Relaxed structures from a DFT study of an O vacancy in amorphous Ga2O3

They can include metastable forms and reference structures, such as a clean host or a free molecule. Learned potentials proposed many of the starting structures, and made any amorphous part.

A periodic cell (Ga72O107, charge +2), relaxed in r2SCAN:
179
Lattice="12.9577 0 0 0 12.9577 0 0 0 12.9577" pbc="T T T"
O 3.497 0.416 0.08
O 11.732 12.349 0.205
O 1.558 5.329 0.37
O 8.033 7.011 0.423
O 10.361 8.916 0.386
Ga 8.068 11.893 0.365
O 10.586 3.128 0.569
O 2.902 8.211 0.65
Ga 3.916 2.056 0.731
O 2.314 2.931 0.723
O 0.127 7.77 0.736
O 4.991 10.878 0.686
Ga 0.553 12.037 0.685
O 9.222 0.505 0.838
O 8.065 3.39 0.759
Ga 6.293 3.661 0.882
Ga 9.528 4.712 0.886
O 11.38 5.575 0.965
O 5.804 8.21 0.978
Ga 1.413 8.797 1.524
O 1.062 10.507 1.604
O 6.149 5.307 1.751
O 9.178 11.116 1.773
Ga 4.298 8.335 1.914
O 6.905 12.418 1.87
Ga 10.652 12.508 1.876
O 5.297 2.402 2.014
Ga 1.691 4.323 1.956
Ga 11.526 2.962 2.093
Ga 12.349 6.676 2.067
Ga 10.277 9.572 2.181
Ga 8.066 6.822 2.296
O 0.919 12.797 2.331
O 11.628 1.153 2.457
O 0.36 3.148 2.537
O 11.585 10.926 2.547
Ga 5.543 11.215 2.451
O 9.172 5.333 2.569
Ga 4.772 5.318 2.93
O 3.815 6.86 2.917
O 8.918 8.416 2.861
O 3.253 4.206 3.022
O 0.868 5.897 2.952
O 11.653 8.118 2.998
O 4.462 9.749 3.086
O 4.619 12.722 3.107
Ga 5.846 1.168 3.23
Ga 0.584 1.397 3.22
Ga 8.192 12.247 3.249
Ga 0.381 11.168 3.288
O 1.849 8.589 3.411
O 10.694 3.229 3.718
O 9.882 12.772 3.685
O 7.508 1.013 3.928
Ga 2.175 6.807 3.889
O 2.352 1.506 3.992
O 7.023 10.983 4.003
O 7.378 6.7 4.053
O 2.151 11.331 4.2
Ga 3.176 12.831 4.237
Ga 10.864 1.258 4.319
Ga 3.054 9.749 4.288
Ga 3.43 2.964 4.406
Ga 9.716 4.613 4.418
O 5.228 5.018 4.699
Ga 8.836 7.898 4.677
Ga 11.781 8.736 4.703
O 12.659 0.812 4.785
O 5.03 2.057 4.783
O 12.83 10.245 4.847
O 8.057 3.731 4.866
O 9.994 6.412 5.027
Ga 7.003 5.208 5.098
O 10.055 9.313 5.161
Ga 8.167 1.907 5.41
O 2.699 6.75 5.612
Ga 7.364 10.487 5.708
O 9.926 1.691 5.865
O 2.904 3.888 5.864
O 7.582 8.646 5.941
O 3.894 9.588 5.937
O 4.1 12.69 5.865
Ga 4.04 5.495 6.122
Ga 5.33 1.079 6.348
O 12.008 7.84 6.267
O 12.723 2.985 6.395
Ga 0.351 1.158 6.52
O 10.257 4.418 6.48
Ga 11.105 6.167 6.622
Ga 0.436 10.596 6.585
O 8.782 11.302 6.642
O 7.143 0.991 6.683
O 7.479 5.724 6.833
Ga 4.486 11.115 6.775
O 1.133 12.256 6.819
O 4.909 7.072 6.872
Ga 10.131 10.027 6.869
Ga 6.705 7.438 7.019
O 1.459 9.09 6.964
O 6.268 11.287 6.957
Ga 10.984 2.681 7.224
O 12.861 5.734 7.166
Ga 3.305 8.179 7.163
O 2.013 1.608 7.374
O 4.821 4.312 7.398
O 11.663 10.937 7.364
Ga 3.264 3.059 7.54
Ga 0.533 7.491 7.457
O 11.864 0.95 7.716
Ga 0.439 4.089 7.725
O 4.546 1.655 7.92
Ga 9.006 4.841 7.945
Ga 7.749 12.397 7.865
Ga 2.339 12.883 8.09
O 10.201 6.264 8.347
O 2.242 7.028 8.27
O 9.81 8.976 8.337
O 3.687 11.617 8.334
O 9.478 2.984 8.404
O 2.131 4.233 8.479
Ga 11.217 12.4 8.455
O 9.441 0.058 8.809
Ga 5.886 4.643 8.813
O 6.963 7.985 8.755
O 4.247 8.881 8.8
O 12.16 3.4 8.929
O 12.579 8.014 9.044
O 7.686 4.831 9.312
O 7.634 10.883 9.32
O 6.914 0.474 9.363
Ga 8.279 9.185 9.359
Ga 2.721 5.735 9.548
Ga 10.742 7.653 9.513
Ga 5.343 1.461 9.627
Ga 9.446 1.722 9.715
O 4.743 5.955 9.683
Ga 5.378 7.731 9.71
Ga 3.645 10.371 9.714
O 1.552 12.758 9.716
O 1.84 9.996 9.842
O 5.447 3.286 10.001
O 11.846 11.793 10.129
Ga 0.952 8.406 10.278
Ga 12.51 2.566 10.493
O 4.168 0.49 10.642
Ga 0.645 11.261 10.568
Ga 7.589 12.176 10.609
O 9.212 8.319 10.713
O 11.025 1.431 10.816
O 2.038 7.045 10.911
O 2.908 4.488 10.994
Ga 8.112 4.347 11.081
O 1.232 2.089 11.222
O 8.529 2.473 11.179
O 4.695 10.656 11.173
Ga 2.36 0.595 11.268
O 11.554 7.048 11.257
Ga 4.749 4.466 11.433
O 5.963 8.046 11.405
O 0.006 9.539 11.478
Ga 10.922 12.604 11.537
O 12.708 4.093 11.61
O 9.167 12.099 11.588
O 6.616 5.032 11.91
O 9.617 5.044 11.942
Ga 11.491 5.373 12.03
Ga 1.597 3.765 12.113
O 1.395 12.095 12.066
O 6.648 12.592 12.123
Ga 4.802 12.262 12.25
Ga 11.881 8.461 12.444
Ga 8.726 8.554 12.497
Ga 5.772 9.599 12.508
O 5.03 3.074 12.624
O 4.393 5.969 12.637
Ga 2.681 6.612 12.608
O 7.607 10.035 12.588
Ga 6.151 6.681 12.821
Ga 9.13 2.067 12.947

A periodic cell (Ga72O107, charge +2), relaxed in HSE06:
179
Lattice="12.9577 0 0 0 12.9577 0 0 0 12.9577" pbc="T T T"
O 3.507 0.423 0.059
O 11.723 12.346 0.211
O 1.579 5.329 0.373
O 8.024 7.031 0.429
O 10.361 8.916 0.386
Ga 8.068 11.893 0.358
O 10.578 3.124 0.585
Ga 3.921 2.058 0.716
O 2.327 2.938 0.719
O 8.059 3.393 0.742
O 0.123 7.773 0.743
O 2.898 8.204 0.652
O 4.993 10.884 0.674
Ga 0.538 12.033 0.693
O 9.219 0.505 0.826
Ga 6.29 3.654 0.898
Ga 9.527 4.702 0.888
O 11.386 5.571 0.974
O 5.789 8.214 0.956
Ga 1.415 8.795 1.52
O 1.04 10.499 1.603
O 6.133 5.289 1.756
O 9.182 11.122 1.766
Ga 4.297 8.326 1.909
O 6.907 12.404 1.863
Ga 10.645 12.511 1.877
O 5.299 2.38 1.999
Ga 1.699 4.321 1.955
Ga 11.534 2.962 2.096
Ga 12.356 6.674 2.072
Ga 10.279 9.58 2.176
Ga 8.091 6.834 2.294
O 0.898 12.786 2.34
Ga 5.54 11.217 2.436
O 11.627 1.156 2.461
O 0.369 3.137 2.524
O 9.17 5.332 2.56
O 11.576 10.928 2.559
Ga 4.771 5.315 2.939
O 3.819 6.855 2.914
O 8.938 8.419 2.87
O 3.256 4.199 3.025
O 0.877 5.896 2.951
O 11.663 8.109 3.007
O 4.469 9.746 3.073
O 4.625 12.714 3.113
Ga 5.836 1.166 3.233
Ga 0.584 1.391 3.222
Ga 8.186 12.25 3.24
Ga 0.377 11.156 3.289
O 1.866 8.588 3.4
O 10.704 3.239 3.716
O 9.871 12.789 3.673
O 7.499 1.019 3.918
Ga 2.182 6.807 3.884
O 2.354 1.496 3.985
O 7.395 6.701 4.043
O 7.031 10.991 4.005
O 2.159 11.328 4.187
Ga 3.18 12.827 4.238
Ga 10.864 1.264 4.313
Ga 3.065 9.752 4.275
Ga 3.419 2.957 4.405
Ga 9.718 4.611 4.419
O 5.239 5.031 4.704
Ga 8.846 7.893 4.683
Ga 11.786 8.728 4.708
O 12.656 0.842 4.791
O 5.019 2.051 4.777
O 8.06 3.737 4.867
O 12.839 10.236 4.85
O 9.996 6.403 5.028
Ga 7.012 5.218 5.093
O 10.068 9.294 5.186
Ga 8.16 1.906 5.399
O 2.708 6.745 5.602
Ga 7.361 10.487 5.706
O 9.918 1.703 5.848
O 2.919 3.883 5.865
O 7.58 8.646 5.93
O 3.874 9.596 5.936
O 4.106 12.689 5.862
Ga 4.049 5.499 6.123
O 12.035 7.805 6.247
Ga 5.325 1.083 6.345
O 12.718 2.989 6.426
Ga 0.343 1.163 6.531
O 10.253 4.42 6.482
Ga 11.111 6.159 6.625
Ga 0.427 10.59 6.592
O 8.773 11.297 6.648
O 7.137 0.987 6.668
O 7.485 5.737 6.825
Ga 4.481 11.115 6.774
O 1.114 12.252 6.825
O 4.912 7.084 6.862
Ga 10.124 10.029 6.878
Ga 6.705 7.443 7.014
O 1.446 9.089 6.987
O 6.262 11.278 6.953
Ga 10.975 2.679 7.214
O 12.852 5.727 7.205
Ga 3.301 8.177 7.159
O 2.014 1.596 7.374
O 4.813 4.328 7.41
O 11.654 10.937 7.371
Ga 3.257 3.063 7.539
Ga 0.532 7.483 7.47
O 11.847 0.946 7.707
Ga 0.428 4.086 7.761
O 4.552 1.675 7.91
Ga 9.008 4.845 7.944
Ga 7.741 12.394 7.864
Ga 2.317 12.872 8.094
O 10.197 6.269 8.343
O 2.248 7.018 8.26
O 9.81 8.976 8.343
O 3.668 11.609 8.325
O 9.494 2.989 8.406
O 2.13 4.228 8.486
Ga 11.213 12.402 8.462
O 6.959 7.998 8.745
O 9.439 0.065 8.82
Ga 5.881 4.641 8.823
O 4.237 8.878 8.802
O 12.169 3.385 8.96
O 12.578 8.007 9.055
O 7.687 4.815 9.304
O 7.646 10.886 9.32
O 6.9 0.464 9.352
Ga 8.279 9.185 9.358
Ga 2.729 5.736 9.544
Ga 10.739 7.65 9.514
Ga 5.337 1.463 9.617
Ga 9.473 1.731 9.717
O 4.745 5.963 9.677
Ga 5.379 7.736 9.702
Ga 3.639 10.368 9.71
O 1.554 12.751 9.727
O 1.839 9.997 9.87
O 5.445 3.285 10.004
O 11.849 11.801 10.134
Ga 0.947 8.41 10.285
Ga 12.516 2.565 10.523
O 4.165 0.496 10.632
Ga 0.643 11.263 10.582
Ga 7.596 12.184 10.6
O 9.211 8.323 10.712
O 11.033 1.427 10.829
O 2.034 7.047 10.907
O 2.913 4.5 10.996
Ga 8.114 4.35 11.081
O 1.242 2.094 11.229
O 8.548 2.481 11.174
O 4.687 10.657 11.166
Ga 2.361 0.595 11.271
O 11.543 7.042 11.264
Ga 4.755 4.472 11.436
O 5.968 8.058 11.392
O 12.951 9.534 11.479
Ga 10.918 12.601 11.542
O 12.71 4.09 11.636
O 9.165 12.102 11.585
O 6.62 5.05 11.89
O 9.619 5.039 11.953
Ga 11.491 5.372 12.043
Ga 1.607 3.772 12.114
O 1.377 12.11 12.077
O 6.648 12.584 12.11
Ga 4.805 12.261 12.234
Ga 11.878 8.452 12.448
Ga 8.727 8.561 12.494
Ga 5.774 9.605 12.5
O 5.035 3.089 12.63
O 4.401 5.983 12.618
Ga 2.688 6.612 12.597
O 7.608 10.036 12.589
Ga 6.154 6.694 12.801
Ga 9.127 2.071 12.946

A periodic cell (Ga72O107, charge +2), relaxed in r2SCAN:
179
Lattice="12.9577 0 0 0 12.9577 0 0 0 12.9577" pbc="T T T"
Ga 9.175 2.079 0.023
O 11.738 12.34 0.232
O 8.193 6.894 0.339
O 1.629 5.305 0.382
O 10.418 8.916 0.395
Ga 8.126 11.851 0.378
O 10.576 3.191 0.591
Ga 3.89 2.013 0.676
O 2.294 2.866 0.7
O 8.061 3.4 0.687
O 3.057 8.195 0.675
Ga 0.553 11.992 0.708
O 0.222 7.767 0.774
O 9.212 0.504 0.876
Ga 9.458 4.831 0.854
Ga 6.287 3.478 0.959
O 11.367 5.617 0.982
O 5.116 10.113 1.008
O 6.136 7.61 1.513
Ga 1.56 8.769 1.539
O 1.103 10.465 1.595
O 9.217 11.099 1.785
O 6.883 12.275 1.846
O 5.277 2.176 1.942
O 6.164 5.037 1.866
Ga 4.54 8.403 1.909
Ga 10.686 12.49 1.903
Ga 1.704 4.299 1.965
Ga 11.527 2.991 2.098
Ga 12.384 6.683 2.081
Ga 10.29 9.523 2.204
Ga 7.808 6.93 2.28
O 0.912 12.754 2.353
O 11.628 1.17 2.463
O 0.371 3.128 2.54
O 9.041 5.413 2.535
O 11.613 10.891 2.544
Ga 5.649 11.008 2.6
Ga 4.757 5.335 2.924
O 3.794 6.86 2.881
O 8.869 8.421 2.863
O 3.276 4.144 2.987
O 0.877 5.869 2.964
O 11.629 8.097 3.012
O 4.644 12.538 3.136
Ga 5.833 1.008 3.198
Ga 0.591 1.373 3.221
Ga 8.231 12.214 3.226
Ga 0.408 11.095 3.291
O 1.824 8.577 3.449
O 4.583 9.591 3.364
O 10.666 3.272 3.702
O 9.911 12.752 3.697
O 7.517 0.969 3.875
Ga 2.203 6.791 3.878
O 2.381 1.448 3.96
O 7.098 10.938 4.026
O 7.373 6.691 4.148
Ga 9.62 4.678 4.246
O 2.161 11.258 4.215
Ga 3.177 12.76 4.226
Ga 10.873 1.267 4.313
Ga 3.449 2.924 4.379
Ga 3.063 9.668 4.369
O 5.05 1.999 4.712
O 5.191 5.017 4.717
Ga 8.835 7.863 4.669
Ga 11.776 8.712 4.716
O 12.663 0.831 4.797
O 8.037 3.738 4.852
O 12.815 10.227 4.865
O 10.004 6.382 5.016
Ga 6.958 5.194 5.144
O 10.045 9.299 5.154
Ga 8.165 1.91 5.351
O 2.677 6.744 5.626
Ga 7.402 10.448 5.742
O 9.915 1.687 5.843
O 2.906 3.845 5.836
O 4.084 12.676 5.878
O 7.615 8.624 6.014
Ga 4.014 5.502 6.121
O 3.861 9.59 6.053
Ga 5.34 1.063 6.289
O 11.979 7.836 6.293
O 12.717 2.977 6.423
Ga 0.34 1.155 6.543
O 10.243 4.409 6.541
O 7.153 0.985 6.64
Ga 11.098 6.134 6.617
Ga 0.435 10.585 6.592
O 8.806 11.298 6.659
Ga 4.502 11.121 6.804
O 1.135 12.248 6.821
O 7.392 5.68 6.911
O 4.891 7.087 6.904
Ga 10.15 10.001 6.864
O 6.287 11.295 6.948
O 1.441 9.078 6.99
Ga 6.688 7.432 7.067
Ga 10.96 2.686 7.206
O 12.869 5.73 7.151
Ga 3.309 8.173 7.235
O 2.004 1.601 7.415
O 4.765 4.357 7.433
O 11.668 10.928 7.375
Ga 3.245 3.071 7.524
Ga 0.521 7.483 7.463
O 11.839 0.939 7.729
Ga 0.421 4.094 7.747
O 4.575 1.696 7.837
Ga 7.747 12.407 7.83
Ga 9.043 4.822 7.986
Ga 2.345 12.867 8.084
O 2.236 7.044 8.329
O 9.836 8.971 8.339
O 9.476 2.935 8.415
O 10.219 6.268 8.365
O 3.725 11.636 8.375
O 2.121 4.243 8.481
Ga 11.215 12.379 8.468
Ga 5.937 4.71 8.768
O 6.965 7.966 8.827
O 9.427 0.016 8.875
O 4.278 8.878 8.899
O 12.141 3.424 8.954
O 12.6 7.995 9.07
O 6.9 0.45 9.34
O 7.731 4.819 9.326
O 7.624 10.851 9.338
Ga 8.316 9.171 9.355
Ga 5.402 1.555 9.498
Ga 10.77 7.635 9.537
Ga 2.755 5.718 9.57
Ga 9.497 1.713 9.739
O 4.777 5.97 9.709
Ga 3.634 10.374 9.733
O 1.565 12.696 9.713
Ga 5.399 7.724 9.812
O 1.856 9.966 9.861
O 5.525 3.326 9.958
O 11.849 11.77 10.142
Ga 0.992 8.352 10.292
O 4.142 0.645 10.499
Ga 12.513 2.594 10.505
Ga 0.637 11.207 10.588
Ga 7.709 12.198 10.558
O 9.259 8.304 10.702
O 11.062 1.423 10.842
O 2.97 4.448 10.987
O 2.093 7.019 10.959
Ga 8.132 4.298 11.086
Ga 2.291 0.596 11.233
O 1.243 2.108 11.178
O 8.545 2.418 11.191
O 4.659 10.776 11.232
O 11.596 7.038 11.294
Ga 4.814 4.446 11.439
O 0.048 9.511 11.489
O 12.743 4.095 11.641
O 5.876 8.077 11.567
O 9.203 12.102 11.626
Ga 10.965 12.602 11.557
O 6.642 5.051 11.846
O 9.659 5.001 11.891
Ga 4.847 12.545 11.884
Ga 1.635 3.772 12.105
Ga 11.508 5.36 12.058
O 1.345 12.114 12.068
O 6.658 12.465 12.081
Ga 5.864 9.766 12.353
Ga 11.954 8.435 12.492
Ga 8.81 8.474 12.495
O 5.062 3.008 12.596
O 7.693 9.989 12.578
O 4.457 5.92 12.675
Ga 2.766 6.604 12.661
O 3.535 0.362 12.925
Ga 6.232 6.602 12.868

A periodic cell (Ga72O107, charge +2), relaxed in HSE06:
179
Lattice="12.9577 0 0 0 12.9577 0 0 0 12.9577" pbc="T T T"
Ga 9.169 2.071 0.02
O 11.729 12.334 0.24
O 8.177 6.938 0.32
O 1.653 5.308 0.388
O 10.418 8.924 0.392
Ga 8.126 11.851 0.371
O 10.569 3.173 0.605
Ga 3.896 2.018 0.661
O 2.306 2.875 0.697
O 8.056 3.389 0.679
O 3.055 8.188 0.686
Ga 0.539 11.987 0.719
O 0.216 7.769 0.783
O 9.208 0.498 0.87
Ga 9.467 4.795 0.857
Ga 6.287 3.474 0.966
O 11.38 5.599 0.995
O 5.13 10.09 1.011
O 6.127 7.58 1.52
Ga 1.559 8.766 1.54
O 1.085 10.457 1.597
O 9.216 11.101 1.781
O 6.883 12.262 1.835
O 5.281 2.153 1.92
O 6.156 5.011 1.887
Ga 4.543 8.39 1.913
Ga 10.679 12.487 1.906
Ga 1.713 4.297 1.966
Ga 11.538 2.986 2.101
Ga 12.389 6.678 2.087
Ga 10.289 9.524 2.2
Ga 7.812 6.941 2.265
O 0.891 12.744 2.363
O 11.626 1.169 2.473
O 0.381 3.115 2.527
O 9.033 5.418 2.508
O 11.603 10.889 2.557
Ga 5.651 11.001 2.594
Ga 4.758 5.329 2.939
O 3.795 6.85 2.885
O 8.88 8.419 2.865
O 3.277 4.138 2.994
O 0.883 5.865 2.965
O 11.632 8.088 3.017
O 4.649 12.529 3.135
Ga 5.824 1.004 3.193
Ga 0.592 1.367 3.228
Ga 8.224 12.216 3.213
Ga 0.403 11.085 3.293
O 1.835 8.572 3.443
O 4.584 9.588 3.358
O 10.669 3.287 3.691
O 9.898 12.764 3.687
O 7.507 0.97 3.864
Ga 2.207 6.788 3.878
O 2.383 1.435 3.955
O 7.097 10.944 4.021
O 7.395 6.68 4.138
Ga 9.608 4.686 4.212
O 2.165 11.256 4.206
Ga 3.184 12.753 4.224
Ga 10.873 1.267 4.31
Ga 3.438 2.915 4.379
Ga 3.066 9.669 4.359
O 5.039 1.99 4.699
O 5.199 5.028 4.728
Ga 8.843 7.851 4.667
Ga 11.78 8.703 4.718
O 12.662 0.86 4.807
O 8.041 3.744 4.848
O 12.821 10.216 4.869
O 10.004 6.364 5.012
Ga 6.965 5.2 5.147
O 10.053 9.279 5.169
Ga 8.16 1.911 5.336
O 2.681 6.736 5.623
Ga 7.393 10.444 5.733
O 9.909 1.701 5.825
O 2.922 3.838 5.837
O 4.094 12.672 5.87
O 7.608 8.622 5.996
Ga 4.021 5.506 6.125
O 3.836 9.596 6.053
Ga 5.336 1.067 6.28
O 12 7.801 6.272
O 12.712 2.98 6.457
O 7.148 0.978 6.621
Ga 0.332 1.161 6.558
O 10.242 4.412 6.565
Ga 11.102 6.122 6.619
Ga 0.424 10.579 6.6
O 8.792 11.294 6.653
Ga 4.495 11.12 6.802
O 1.116 12.243 6.836
O 7.389 5.689 6.91
O 4.892 7.102 6.898
Ga 10.14 10.008 6.862
O 6.28 11.281 6.942
O 1.426 9.079 7.015
Ga 6.688 7.437 7.061
Ga 10.949 2.684 7.198
O 12.861 5.724 7.189
Ga 3.304 8.17 7.232
O 2.006 1.59 7.418
O 4.754 4.376 7.45
O 11.656 10.93 7.375
Ga 3.24 3.075 7.524
Ga 0.517 7.476 7.476
O 11.822 0.936 7.723
O 4.585 1.719 7.82
Ga 0.41 4.092 7.785
Ga 7.738 12.401 7.824
Ga 9.053 4.823 7.998
Ga 2.325 12.859 8.094
O 2.24 7.036 8.322
O 9.834 8.973 8.331
O 9.491 2.935 8.425
O 10.216 6.277 8.365
O 3.708 11.629 8.366
O 2.12 4.237 8.49
Ga 11.212 12.379 8.474
Ga 5.935 4.713 8.776
O 6.961 7.984 8.816
O 9.429 0.019 8.885
O 4.269 8.88 8.9
O 12.151 3.412 8.989
O 12.599 7.991 9.083
O 6.894 0.447 9.325
O 7.734 4.809 9.324
Ga 8.318 9.177 9.343
O 7.638 10.861 9.33
Ga 5.404 1.563 9.482
Ga 10.768 7.638 9.535
Ga 2.762 5.72 9.567
Ga 9.521 1.714 9.744
O 4.784 5.981 9.705
Ga 3.63 10.376 9.73
O 1.575 12.689 9.733
Ga 5.399 7.734 9.802
O 1.859 9.97 9.893
O 5.528 3.329 9.959
O 11.856 11.777 10.147
Ga 0.99 8.358 10.3
O 4.144 0.655 10.478
Ga 12.517 2.595 10.539
Ga 7.718 12.209 10.547
Ga 0.638 11.21 10.608
O 9.267 8.325 10.692
O 11.071 1.417 10.857
O 2.975 4.464 10.991
O 2.091 7.023 10.957
Ga 8.136 4.3 11.09
Ga 2.291 0.601 11.243
O 1.251 2.115 11.19
O 8.564 2.424 11.189
O 4.657 10.785 11.226
O 11.586 7.036 11.303
Ga 4.821 4.455 11.441
O 0.039 9.508 11.493
O 5.878 8.096 11.553
O 9.202 12.114 11.622
Ga 10.965 12.597 11.562
O 12.745 4.095 11.67
O 6.65 5.06 11.841
Ga 4.855 12.558 11.85
O 9.661 4.995 11.91
Ga 1.645 3.782 12.109
Ga 11.51 5.363 12.072
O 1.328 12.13 12.082
O 6.659 12.471 12.062
Ga 5.863 9.779 12.346
Ga 11.952 8.43 12.496
Ga 8.814 8.499 12.482
O 5.065 3.025 12.6
O 7.69 10.006 12.563
O 4.472 5.94 12.653
Ga 2.777 6.607 12.653
Ga 6.242 6.625 12.844
O 3.543 0.376 12.891

A periodic cell (Ga72O107, charge +2), relaxed in r2SCAN:
179
Lattice="12.9577 0 0 0 12.9577 0 0 0 12.9577" pbc="T T T"
Ga 9.192 2.083 0.085
O 8.144 6.992 0.288
O 11.712 12.414 0.278
O 1.634 5.299 0.356
O 10.399 8.95 0.386
Ga 8.104 11.889 0.366
Ga 3.914 2.049 0.606
O 2.304 2.868 0.636
O 10.588 3.164 0.712
O 8.073 3.421 0.687
O 3.024 8.2 0.661
Ga 0.52 12 0.734
O 0.185 7.777 0.814
Ga 6.288 3.524 0.877
Ga 9.514 4.823 0.861
O 11.335 5.68 0.922
O 9.181 0.509 0.953
O 5.088 10.11 1.002
O 6.092 7.621 1.511
Ga 1.533 8.779 1.539
O 1.147 10.498 1.612
O 6.127 5.051 1.824
O 9.185 11.096 1.765
O 6.846 12.28 1.844
O 5.314 2.169 1.852
Ga 1.688 4.251 1.931
Ga 4.494 8.4 1.9
Ga 10.648 12.463 1.925
Ga 12.352 6.646 2.102
Ga 10.265 9.51 2.202
Ga 11.483 3.019 2.284
Ga 7.754 6.994 2.252
O 0.779 12.774 2.383
O 0.39 3.018 2.49
O 8.953 5.517 2.453
O 11.619 10.854 2.495
Ga 5.598 11.001 2.59
O 11.423 1.196 2.717
O 3.272 4.104 2.94
Ga 4.73 5.323 2.896
O 0.863 5.821 2.927
O 3.756 6.845 2.854
O 8.818 8.464 2.874
O 11.574 8.055 3.035
Ga 5.881 0.985 3.094
O 4.63 12.55 3.103
Ga 8.203 12.158 3.22
Ga 0.592 1.368 3.311
Ga 0.401 11.093 3.302
O 1.789 8.568 3.449
O 4.535 9.587 3.353
O 10.995 3.947 3.715
O 7.584 0.982 3.791
Ga 2.164 6.767 3.847
O 9.903 12.424 3.839
O 2.382 1.431 3.989
O 7.035 10.935 4.028
Ga 9.556 4.875 4.144
O 7.34 6.702 4.16
O 2.148 11.267 4.222
Ga 3.195 12.753 4.229
Ga 3.48 2.911 4.349
Ga 3.028 9.659 4.378
Ga 10.93 0.796 4.516
O 5.096 1.989 4.63
O 5.15 5.005 4.692
Ga 8.77 7.917 4.685
Ga 11.745 8.717 4.719
O 8.064 3.808 4.814
O 12.751 0.636 4.876
O 12.787 10.24 4.871
O 9.881 6.45 5.128
O 10.019 9.332 5.144
Ga 6.907 5.208 5.165
Ga 8.202 1.97 5.256
O 2.606 6.712 5.596
O 9.975 1.759 5.721
Ga 7.396 10.488 5.746
O 2.892 3.806 5.803
O 4.112 12.697 5.864
O 7.566 8.664 6.022
Ga 3.958 5.509 6.092
O 3.851 9.627 6.053
Ga 5.394 1.082 6.225
O 11.955 7.86 6.305
O 12.78 2.921 6.385
O 7.215 1.025 6.564
Ga 0.406 1.115 6.606
O 10.286 4.417 6.646
Ga 11.081 6.155 6.627
Ga 0.443 10.589 6.595
O 8.814 11.331 6.648
Ga 4.516 11.149 6.795
O 4.818 7.136 6.85
Ga 10.152 10.023 6.851
O 6.298 11.361 6.942
O 1.18 12.222 6.899
O 7.168 5.667 6.976
Ga 6.606 7.471 7.046
O 1.446 9.075 6.965
O 12.87 5.74 7.11
Ga 11.016 2.68 7.175
Ga 3.289 8.216 7.249
O 4.702 4.404 7.427
O 11.675 10.937 7.37
O 2.044 1.589 7.479
Ga 3.271 3.079 7.505
Ga 0.517 7.484 7.451
O 11.829 0.907 7.687
Ga 0.446 4.103 7.678
O 4.642 1.73 7.769
Ga 7.768 12.456 7.809
Ga 2.404 12.866 8.139
Ga 9.245 4.742 8.17
O 2.229 7.053 8.315
O 9.829 8.985 8.314
O 9.533 2.855 8.431
O 2.12 4.253 8.441
O 10.285 6.288 8.426
O 3.777 11.643 8.388
Ga 11.233 12.364 8.494
Ga 6.043 4.79 8.615
O 6.947 7.997 8.802
O 12.162 3.416 8.887
O 4.271 8.89 8.899
O 9.452 12.95 8.893
O 12.614 8.042 9.058
O 6.951 0.497 9.307
O 7.828 4.827 9.345
Ga 8.304 9.191 9.324
O 7.621 10.875 9.33
Ga 5.455 1.624 9.441
Ga 2.775 5.72 9.524
Ga 10.787 7.696 9.544
O 4.831 5.98 9.663
Ga 3.643 10.385 9.739
Ga 9.519 1.676 9.782
Ga 5.399 7.742 9.81
O 1.621 12.672 9.76
O 5.622 3.4 9.857
O 1.869 9.969 9.878
O 11.873 11.769 10.165
Ga 0.995 8.355 10.301
O 4.176 0.724 10.432
Ga 12.532 2.624 10.463
Ga 7.741 12.225 10.538
Ga 0.661 11.206 10.625
O 9.268 8.37 10.684
O 11.113 1.428 10.831
O 2.998 4.457 10.929
O 2.095 7.016 10.94
O 1.259 2.141 11.126
Ga 8.145 4.281 11.111
O 8.584 2.4 11.231
O 4.672 10.827 11.219
Ga 2.296 0.628 11.256
Ga 4.857 4.486 11.335
O 11.603 7.081 11.279
O 0.067 9.515 11.522
O 12.752 4.134 11.582
O 5.871 8.121 11.553
O 9.22 12.176 11.637
Ga 10.996 12.627 11.57
Ga 4.88 12.616 11.796
O 9.685 4.976 11.898
O 6.665 5.056 11.858
Ga 11.521 5.394 12.022
Ga 1.654 3.8 12.053
O 1.295 12.168 12.098
O 6.681 12.542 12.051
Ga 5.846 9.803 12.346
O 5.073 3.038 12.508
Ga 11.945 8.446 12.513
Ga 8.791 8.542 12.466
O 7.673 10.061 12.547
O 4.469 5.952 12.599
Ga 2.769 6.606 12.642
O 3.546 0.393 12.85
Ga 6.23 6.636 12.841
